Relaxed structures: amorphous Hf88Lu12 oxynitride with 50% N

A learned potential made each cell by melting and quenching, and DFT then relaxed it at 0 K.

A cell of the glass, with its volume free (Hf35Lu5N31O31), relaxed in r2SCAN+rVV10:
102
Lattice="11.0028 0 0 0 11.0028 0 0 0 11.0028" pbc="T T T"
Hf 6.043 2.297 -0.001
Hf 8.59 6.323 0.051
O 9.239 4.274 0.23
N 10.532 10.406 0.374
N 4.155 2.93 0.611
N 8.647 8.405 0.615
Hf 0.249 3.571 0.663
N 1.977 8.471 0.674
Hf 8.92 0.585 0.853
Hf 6.599 8.943 0.876
N 1.397 5.263 1.044
N 4.183 6.229 1.434
N 4.494 9.5 1.496
Hf 3.006 1.096 1.622
O 10.054 6.519 1.559
O 6.953 2.503 1.758
O 1.72 2.608 1.877
Hf 3.218 4.363 1.946
Hf 0.627 9.523 1.857
O 7.427 10.647 1.917
O 7.59 5.62 2.09
Hf 8.425 3.809 2.289
Hf 3.287 7.963 2.28
O 9.536 1.344 2.636
N 10.431 3.935 2.672
Hf 8.816 7.701 2.672
N 6.836 8.176 2.836
O 4.614 1.088 2.912
Hf 0.424 5.784 2.904
N 1.888 10.788 2.856
Hf 5.794 6.224 2.989
N 9.993 9.296 3.155
O 1.302 7.782 3.316
N 4.803 4.229 3.37
Lu 5.416 10.06 3.539
Hf 5.855 2.508 3.736
O 2.077 4.83 3.689
N 4.501 7.684 3.942
Hf 8.737 10.792 3.909
Hf 10.715 2.497 4.162
N 7.838 3.339 4.245
O 9.837 6.577 4.215
O 6.928 0.565 4.416
Hf 2.182 0.169 4.828
Hf 10.964 8.434 4.949
O 6.783 6.13 4.988
N 9.615 1.077 5.23
N 1.492 2.083 5.176
Lu 3.187 3.675 5.17
O 4.083 10.704 5.34
O 10.381 3.897 5.635
Hf 8.44 4.911 5.554
N 9.192 9.455 5.733
N 5.175 2.437 5.8
Hf 4.952 6.999 5.76
N 0.985 9.989 5.916
Hf 7.768 1.847 6.11
O 4.413 5.094 6.183
O 0.314 7.416 6.581
O 3.256 7.351 6.693
Hf 8.013 8.145 6.727
O 5.996 8.312 6.83
O 8.86 6.361 6.93
Hf 10.272 10.979 6.895
Hf 4.764 0.643 7.053
N 7.582 3.766 7.081
N 6.717 0.335 7.161
Hf 0.625 2.963 7.185
N 2.44 3.819 7.434
Hf 5.615 3.847 7.392
O 9.227 1.769 7.57
Lu 2.01 8.788 7.661
O 0.78 1.09 7.909
Hf 3.206 5.737 7.976
Hf 10.685 6.115 8.03
O 3.575 10.427 8.212
O 10.431 4.151 8.343
N 5.37 5.75 8.445
N 7.971 8.651 8.631
O 5.023 2.267 8.656
N 1.508 6.619 8.744
O 9.494 10.67 8.812
Hf 7.376 10.693 8.928
Hf 5.811 7.879 8.959
O 0.694 9.591 9.122
Lu 8.742 3.052 9.273
Lu 3.101 2.765 9.617
N 3.803 7.742 9.603
N 9.874 6.871 9.65
Hf 0.604 0.589 9.941
Hf 9.826 8.907 9.897
O 1.095 2.776 9.971
O 3.305 4.962 9.964
N 5.793 9.782 10.003
N 7.61 1.216 10.284
O 6.712 3.998 10.257
Hf 3.691 9.663 10.448
Hf 5.263 5.434 10.519
Hf 2.171 6.699 10.632
N 2.546 0.492 10.725
N 6.534 7.006 10.746
O 10.093 1.914 10.821

A cell of the glass, with its volume free (Hf35Lu5N31O31), relaxed in r2SCAN+rVV10:
102
Lattice="11.0681 0 0 0 11.0681 0 0 0 11.0681" pbc="T T T"
N 6.346 5.434 0.152
Hf 10.07 3.319 0.269
N 7.981 8.135 0.337
Hf 2.23 2.762 0.423
O 4.367 2.944 0.381
Hf 7.405 1.333 0.533
N 10.059 5.305 0.482
N 4.237 7.157 0.523
Hf 10.621 0.238 0.631
O 2.36 4.769 0.655
Hf 1.471 8.78 0.687
Hf 4.407 5.064 0.765
N 6 10.982 1.07
Hf 0.669 5.779 1.588
N 3.326 9.688 1.597
O 9.381 1.544 1.663
O 0.563 3.456 1.775
Lu 7.317 4.462 1.842
N 0.615 10.228 2.132
O 2.552 1.82 2.197
O 1.871 7.463 2.331
Hf 8.475 7.733 2.317
N 6.805 2.346 2.387
Hf 3.968 7.931 2.422
O 10.392 7.127 2.502
N 4.762 4.67 2.691
Hf 4.813 2.472 2.94
N 5.99 8.524 2.965
Hf 6.056 10.569 2.993
Hf 2.46 10.919 3.027
O 9.033 3.979 3.123
N 7.579 6.242 3.354
Hf 8.617 2.027 3.522
N 4.428 0.457 3.714
Hf 1.202 2.829 3.662
O 9.041 9.03 3.683
Lu 0.235 8.641 3.788
O 7.768 0.165 3.903
N 1.377 4.896 4.05
O 10.526 1.859 4.208
Hf 3.418 5.038 4.324
O 3.186 2.997 4.366
O 2.36 9.416 4.365
N 4.112 7.085 4.524
Hf 6.205 7.229 4.598
O 1.741 0.971 4.717
O 5.569 2.649 4.815
Hf 8.496 5.07 4.791
O 8.45 3.12 5.531
Hf 8.335 9.944 5.468
O 1.182 7.364 5.553
Lu 3.728 1.191 5.67
Hf 3.054 8.294 5.922
Lu 0.019 0.852 6.049
N 6.755 5.566 6.037
N 10.352 9.734 5.993
N 9.856 5.859 6.117
N 7.087 8.415 6.104
Hf 0.913 5.196 6.15
Hf 6.685 2.298 6.407
O 3.23 5.046 6.353
N 7.532 0.479 6.562
N 0.448 3.3 6.727
N 4.109 10.063 6.877
Hf 11.022 8.105 7.049
Hf 5.049 5.622 7.326
O 4.837 1.99 7.372
O 1.693 0.793 7.516
Hf 9.464 3.631 7.49
Hf 8.132 6.772 7.464
N 4.147 7.428 7.56
O 1.692 8.804 7.719
Hf 5.739 8.935 7.739
O 10.005 1.511 8
N 7.636 2.858 8.133
O 0.963 6.17 8.066
Hf 2.779 10.446 8.4
Hf 8.102 0.796 8.594
N 8.783 5.214 8.632
N 9.698 7.764 8.594
O 7.626 9.774 8.574
Hf 0.934 2.364 8.655
N 6.479 6.829 8.657
O 5.135 4.331 8.89
Hf 4.593 2.282 9.342
Lu 2.567 7.193 9.257
O 2.601 3.139 9.399
O 10.742 3.856 9.366
Hf 7.19 4.411 9.572
Hf 10.556 6.017 9.655
O 5.331 9.113 9.729
O 6.372 1.335 9.795
N 3.507 0.631 9.89
Hf 8.972 9.18 10.004
O 2.634 9.188 10.084
N 8.848 0.173 10.528
N 0.549 1.724 10.703
Hf 6.194 7.386 10.659
O 10.915 9.563 10.673
N 0.991 6.959 10.838
Hf 4.439 10.312 11.046
N 8.056 3.273 11.053

A cell of the glass, with its volume free (Hf35Lu5N31O31), relaxed in r2SCAN+rVV10:
102
Lattice="10.9984 0 0 0 10.9984 0 0 0 10.9984" pbc="T T T"
N 6.005 8.394 0.13
O 8.864 7.963 0.186
N 3.281 8.224 0.328
Hf 7.515 9.694 0.642
Hf 5.402 1.436 0.796
N 0.635 3.259 0.954
O 3.534 2.409 1.123
O 0.676 6.3 1.094
Hf 10.342 1.427 1.153
Hf 2.321 9.895 1.163
N 3.638 5.348 1.427
Hf 4.749 7.232 1.421
Hf 10.549 8.373 1.45
N 1.346 0.712 1.625
O 9.622 10.326 1.604
N 6.893 0.408 1.656
O 4.005 0.009 1.904
Hf 1.662 4.636 2.078
O 5.931 2.991 2.509
N 6.007 6.136 2.655
N 1.159 8.923 2.653
O 9.609 7.104 2.767
N 7.387 9.105 2.782
N 9.334 1.973 2.851
O 4.124 8.392 2.943
Hf 2.777 1.429 3.048
Hf 4.745 4.577 3.074
Hf 8.354 10.94 3.22
Hf 7.655 7.149 3.268
Lu 5.413 10.147 3.36
N 2.942 3.402 3.517
Hf 7.67 2.928 3.665
N 0.558 4.784 3.881
O 8.258 4.91 3.989
Hf 2.632 7.752 4.224
Hf 10.81 2.81 4.276
O 3.364 5.862 4.266
Hf 0.631 9.917 4.341
O 4.271 0.794 4.394
N 1.113 1.099 4.437
N 7.162 1.057 4.625
Hf 10.324 6.363 4.593
O 9.681 10.516 4.721
O 2.653 9.778 4.789
O 5.94 3.826 5.047
N 0.668 7.861 5.057
N 8.003 7.164 5.268
O 5.691 9.289 5.333
N 9.114 2.865 5.449
Hf 2.377 4.32 5.38
Hf 5.167 1.976 5.641
Hf 7.25 5.257 5.843
Hf 8.753 0.875 6.156
O 3.253 7.791 6.196
N 0.772 3.278 6.251
Hf 4.026 9.613 6.428
Hf 1.586 1.339 6.466
N 10.319 5.922 6.544
N 3.385 2.585 6.572
Hf 6.958 8.306 6.643
O 5.82 6.41 6.655
O 7.835 10.124 6.933
Hf 9.901 4.099 7.026
O 10.604 0.758 7.062
O 5.427 0.744 7.223
N 2.608 5.401 7.182
Lu 1.017 7.213 7.198
N 2.675 10.75 7.453
O 7.866 4.506 7.577
Hf 4.178 6.646 7.839
N 5.222 8.766 8.034
O 0.044 9.106 7.971
N 8.206 1.65 8.113
O 8.109 7.695 8.345
Hf 1.887 3.791 8.359
Hf 7.058 0.047 8.56
Hf 3.834 1.151 8.567
N 1.452 1.618 8.705
N 10.734 3.721 8.847
O 2.645 7.911 8.752
Hf 10.254 1.706 8.942
Hf 1.308 10.356 9.054
Hf 9.749 8.413 9.319
O 10.932 6.723 9.358
N 3.422 2.887 9.52
Lu 7.629 3.421 9.557
N 5.078 5.894 9.578
O 8.42 10.133 9.78
Hf 4.505 9.276 9.935
N 5.52 0.236 9.986
O 2.126 5.105 9.998
Lu 7.093 6.768 9.975
O 0.047 0.5 10.343
N 2.92 10.865 10.274
O 8.357 5.157 10.51
Hf 1.794 7.123 10.464
Hf 4.215 4.395 10.622
O 9.183 2.323 10.68
O 5.898 3.152 10.739
Lu 10.458 4.894 10.656
N 0.632 8.947 10.754
Hf 2.003 1.825 10.897

A cell of the glass, with its volume free (Hf35Lu4N30O31), relaxed in r2SCAN+rVV10:
100
Lattice="10.8587 0 0 0 10.8587 0 0 0 10.8587" pbc="T T T"
N 9.953 0.042 0.065
O 10.848 8.089 0.148
O 2.838 4.105 0.178
O 4.894 8.861 0.171
N 2.85 7.119 0.42
Hf 9.428 6.677 0.546
Lu 7.009 9.386 0.693
Hf 8.614 1.526 0.848
Hf 0.755 3.578 0.964
N 5.416 5.814 1.023
Hf 3.951 2.409 1.06
O 1.804 10.043 1.246
N 1.927 1.95 1.511
Hf 3.315 5.545 1.681
Hf 3.32 8.739 1.748
N 7.287 3.548 1.76
Lu 10.35 9.568 1.813
N 10.004 2.528 1.965
O 8.526 8.158 1.969
N 7.964 0.142 2.235
O 4.309 0.787 2.28
N 9.977 5.897 2.423
O 1.552 4.771 2.487
N 4.253 3.785 2.652
O 5.229 8.886 2.706
Hf 8.98 4.169 2.832
Hf 6.042 4.888 2.756
Hf 2.369 0.803 3.102
N 2.938 7.098 3.12
O 0.182 8.092 3.304
O 0.264 0.052 3.418
Lu 6.104 10.651 3.551
Hf 1 6.258 3.748
Hf 8.898 7.133 3.746
O 2.72 9.699 3.711
Hf 9.466 1.299 3.948
N 7.708 5.501 3.978
O 4.934 5.732 4.357
Hf 4.763 7.681 4.377
N 2.469 2.218 4.633
N 9.536 3.3 4.585
Hf 3.729 3.929 4.639
Hf 1.027 9.35 4.774
N 7.779 0.688 4.99
O 4.785 0.578 5.16
O 1.867 4.932 5.195
N 10.073 6.06 5.199
O 5.587 3.371 5.314
N 6.491 8.886 5.308
O 9.694 8.896 5.312
O 10.583 1.285 5.634
Hf 0.694 3.158 5.631
Hf 8.739 4.677 5.982
N 1.311 7.71 6.022
Hf 6.291 1.581 6.056
N 3.939 7.934 6.163
Hf 8.098 9.888 6.234
N 1.602 10.556 6.344
Hf 3.202 1.058 6.424
Hf 10.246 7.388 6.729
O 3.879 4.729 6.753
O 7.054 5.579 6.888
Hf 2.695 6.351 6.872
Hf 5.303 9.09 7.129
N 1.772 2.359 7.196
O 10.149 3.503 7.207
O 7.386 2.872 7.285
Hf 5.656 4.182 7.385
N 6.555 0.06 7.524
Hf 0.329 0.939 7.586
O 8.584 8.306 7.626
N 4.641 2.24 7.705
O 9.404 5.801 7.808
Hf 2.175 9.186 7.801
N 9.323 0.021 7.928
N 3.862 10.377 7.958
O 1.57 5.268 8.343
O 0.318 7.958 8.51
Hf 7.935 1.256 8.645
Hf 7.621 6.72 8.58
O 5.942 7.911 8.63
N 3.06 7.389 8.661
Lu 2.562 3.37 8.91
N 1.032 10.409 9.016
Hf 4.949 0.835 9.138
O 5.632 5.255 9.148
Hf 9.89 4.148 9.206
Hf 9.936 9.453 9.401
N 0.533 2.588 9.848
Hf 1.363 6.76 9.874
N 8.372 2.83 9.955
O 3.208 1.306 10.133
Hf 4.603 7.096 10.079
O 6.924 0.34 10.221
N 8.236 5.538 10.151
O 8.311 8.239 10.188
O 5.399 2.611 10.457
Hf 1.211 0.716 10.716
Hf 6.785 4.157 10.7
N 0.048 5.303 10.66

A cell of the glass, with its volume free (Hf35Lu5N31O31), relaxed in r2SCAN+rVV10:
102
Lattice="10.9266 0 0 0 10.9266 0 0 0 10.9266" pbc="T T T"
O 0.439 5.031 0.325
N 3.246 8.201 0.331
Hf 5.16 2.084 0.515
N 1.568 10.63 0.451
O 0.526 8.134 0.715
O 9.718 0.609 0.769
N 8.794 6.421 0.843
O 1.441 2.756 0.892
N 5.963 6.982 1.042
Hf 3.88 6.256 1.232
Hf 7.141 5.157 1.337
O 8.726 9.037 1.265
Lu 8.339 2.163 1.433
Lu 5.159 9.309 1.371
Hf 0.534 1.112 1.55
Hf 2.234 9.259 1.844
N 6.743 0.376 1.926
Hf 10.148 7.469 2.014
Hf 0.646 4.283 2.268
N 4.477 2.348 2.474
N 10.176 2.703 2.541
O 7.232 3.536 2.545
O 2.584 5.156 2.455
O 5.113 5.254 2.743
O 3.802 7.626 2.81
N 3.725 10.456 2.77
Hf 8.118 10.063 2.867
O 10.77 5.894 3.078
O 1.145 8.329 3.265
Hf 5.435 0.809 3.373
N 0.82 0.292 3.457
O 7.638 6.103 3.496
N 6.556 8.951 3.604
Hf 3.84 3.873 3.719
Hf 5.723 7.067 3.658
O 9.537 8.593 3.738
O 1.425 3.203 3.976
O 9.074 0.368 4.202
Hf 2.736 0.583 4.418
Hf 10.575 1.99 4.352
Hf 2.423 7.02 4.358
Lu 7.487 3.941 4.556
O 6.713 1.665 4.839
Hf 0.288 9.559 4.869
Hf 8.342 7.511 5.036
N 2.954 5.249 5.235
O 4.671 0.109 5.272
N 3.45 2.343 5.341
N 5.484 4.069 5.427
N 4.069 7.778 5.416
N 9.05 2.708 5.595
N 6.518 6.785 5.743
N 1.203 7.846 5.85
Lu 5.783 9.303 5.924
N 1.865 10.489 5.918
Hf 5.293 2.103 6.24
Hf 2.049 3.645 6.17
O 7.903 9.219 6.191
Hf 8.404 0.669 6.258
O 0.319 4.741 6.27
Hf 4.711 5.833 6.301
O 0.653 2.089 6.399
N 10.124 10.29 6.523
N 9.38 6.933 6.636
Hf 2.837 8.904 6.94
O 6.516 0.422 7.19
Hf 9.969 3.354 7.318
Hf 0.595 6.498 7.299
Hf 0.69 0.383 7.611
Hf 7.484 6.092 7.652
Hf 9.314 8.74 7.915
O 4.817 9.2 7.871
O 2.81 4.058 8.001
N 9.243 1.553 8.131
O 5.678 2.842 8.121
N 8.422 4.413 8.142
N 5.402 5.882 8.246
N 2.364 7.464 8.349
N 2.292 10.263 8.577
O 0.187 4.624 8.775
O 10.756 7.52 8.909
O 10.643 10.043 9.121
Hf 6.116 10.607 9.129
O 1.138 1.889 9.159
Hf 4.551 4.188 9.226
N 8.246 7.022 9.188
N 7.98 9.713 9.155
Hf 7.432 3.073 9.391
Lu 4.371 7.56 9.364
Hf 9.084 0.344 9.788
Hf 1.33 8.699 9.823
Hf 2.665 0.726 10.03
Hf 1.669 3.807 10.021
Hf 9.594 5.4 10.09
N 7.163 1.222 10.253
N 3.568 2.624 10.266
O 5.868 8.93 10.283
O 3.275 5.401 10.397
O 4.622 0.192 10.592
N 5.957 3.934 10.78
Hf 7.636 7.981 10.826
N 8.599 3.832 10.922

A cell of the glass, with its volume free (Hf35Lu5N31O31), relaxed in r2SCAN+rVV10:
102
Lattice="11.0933 0 0 0 11.0933 0 0 0 11.0933" pbc="T T T"
O 1.85 9.517 0.088
N 1.319 2.836 0.371
Hf 0.529 5.098 0.398
O 5.647 1.8 0.516
N 3.573 0.51 0.621
N 4.365 4.15 0.593
N 6.055 9.132 0.555
Hf 6.472 3.725 0.944
N 7.365 5.514 0.921
O 7.677 0.259 1.11
O 4.532 7.024 1.105
O 9.98 1.385 1.32
Hf 3.215 2.465 1.278
Hf 10.976 8.175 1.332
Hf 5.557 11.07 1.449
Hf 2.33 10.585 1.873
N 10.42 4.523 1.994
Hf 3.553 5.528 2.092
N 1.334 6.825 2.228
O 9.357 7.503 2.234
Hf 0.269 2.565 2.314
N 2.153 4.096 2.522
Hf 5.323 8.306 2.519
N 7.635 3.184 2.627
Hf 8.595 5.24 2.604
Hf 8.445 1.127 2.739
N 1.791 1.264 2.749
N 4.004 9.828 2.713
O 0.726 9.529 2.814
O 4.229 2.254 3.061
O 5.144 4.716 3.202
O 6.42 0.811 3.286
O 6.937 6.853 3.326
O 9.032 10.257 3.256
Hf 0.527 5.401 3.632
O 4.134 7.035 3.672
O 6.572 9.321 3.806
Lu 2.257 8.146 3.882
Hf 8.407 8.343 3.863
O 10.084 1.48 3.957
Hf 5.949 2.912 3.953
Hf 2.609 2.565 4.335
O 0.702 3.434 4.359
N 9.634 5.733 4.408
Hf 10.66 10.371 4.521
Hf 5.776 6.028 4.791
Hf 5.915 10.906 5.082
N 1.576 6.443 5.155
N 9.846 8.705 5.175
N 6.881 4.329 5.298
O 1.386 9.464 5.564
N 5.55 1.765 5.667
O 4.321 9.849 5.68
N 3.577 3.749 5.778
Lu 10.831 2.305 5.863
N 1.907 1.379 5.977
O 7.275 6.909 6.026
Hf 8.684 5.319 6.14
O 7.498 10.741 6.174
Lu 0.179 7.773 6.436
N 10.486 0.212 6.528
Hf 2.831 5.529 6.488
N 4.593 6.58 6.524
Hf 6.144 3.232 6.96
N 9.929 3.887 7.082
Hf 4.056 8.57 7.074
Hf 1.316 10.803 7.177
Hf 3.096 2.437 7.418
Hf 8.709 0.265 7.634
O 9.736 6.688 7.637
N 7.483 2.021 7.875
O 1.828 6.68 7.872
O 7.425 4.827 7.966
Hf 6.474 6.678 7.996
O 5.764 8.715 7.993
N 2.031 3.911 8.293
Lu 0.174 5.207 8.251
O 0.158 8.882 8.355
N 2.776 9.4 8.37
O 8.588 9.595 8.546
N 4.785 2.989 8.622
N 2.053 1.013 8.773
Hf 8.844 3.337 8.895
N 9.961 1.448 9.297
Hf 9.639 8.038 9.323
O 5.101 10.977 9.432
N 5.116 6.098 9.451
Hf 6.119 1.691 9.59
Hf 0.7 2.455 9.619
N 7.537 7.527 9.593
Hf 6.692 9.509 9.612
O 7.588 0.246 9.727
Lu 1.79 7.82 9.709
Hf 3.786 4.655 9.781
N 10.539 4.181 9.91
Hf 3.102 10.764 9.867
O 7.449 3.113 10.391
N 10.966 6.997 10.647
O 2.331 5.777 10.676
Hf 9.269 0.266 10.895
O 9.921 9.481 11.042
Hf 6.221 6.843 11.06
